Relaxed crystal structures

CsCdCl3 (Pm-3m), relaxed in PBE:
{"group": "Pm-3m", "cell": {"a": 5.327}, "sites": [["Cs", "1b", 0.5, 0.5, 0.5], ["Cd", "1a", 0, 0, 0], ["Cl", "3d", 0.5, 0, 0]]}

CsCdI3 (P63/mmc), relaxed in PBE:
{"group": "P6_3/mmc", "cell": {"a": 8.473, "c": 7.372}, "sites": [["Cs", "2d", "1/3", "2/3", 0.75], ["Cd", "2a", 0, 0, 0], ["I", "6h", 0.1639, 0.3278, 0.25]]}

HgCd2I6 (I-42m), relaxed in PBE:
{"group": "I-42m", "cell": {"a": 12.93, "c": 12.956}, "sites": [["Hg", "4d", 0, 0.5, 0.25], ["Cd", "8g", 0.2497, 0, 0.5], ["I", "8i", 0.129, 0.129, 0.37], ["I", "16j", 0.3689, 0.13, 0.1281]]}

CdAuI3 (R3), relaxed in PBE:
{"group": "R3", "cell": {"a": 17.197, "c": 11.844}, "sites": [["Cd", "9b", 0.1702, 0.1181, 0], ["Au", "9b", 0.3178, 0.3654, 0.9106], ["I", "9b", 0.0545, 0.1782, 0.917], ["I", "9b", 0.17, 0.1219, 0.2408], ["I", "9b", 0.3464, 0.2316, 0.9121]]}

CdAuI3 (Fddd), relaxed in PBE:
{"group": "Fddd", "origin": 1, "cell": {"a": 33.281, "b": 14.393, "c": 18.648}, "sites": [["Cd", "16e", 0.0559, 0, 0], ["Au", "16c", 0.125, 0.125, 0.125], ["I", "16g", 0, 0, 0.1162], ["I", "32h", 0.1042, 0.1628, -0.0049]]}

CdAuI3 (I4122), relaxed in PBE:
{"group": "I4_122", "cell": {"a": 16.951, "c": 19.61}, "sites": [["Cd", "8d", 0.0779, 0.0779, 0], ["Au", "8f", 0.0492, 0.25, 0.125], ["I", "8c", 0, 0, 0.1103], ["I", "16g", 0.0486, 0.2428, -0.0063]]}

TlCdI3 (Pnma), relaxed in PBE:
{"group": "Pnma", "cell": {"a": 10.631, "b": 4.512, "c": 16.539}, "sites": [["Tl", "4c", 0.4842, 0.25, 0.8297], ["Cd", "4c", 0.165, 0.25, 0.0508], ["I", "4c", 0.2788, 0.25, 0.2107], ["I", "4c", 0.1673, 0.25, 0.4882], ["I", "4c", 0.0184, 0.25, 0.8952]]}
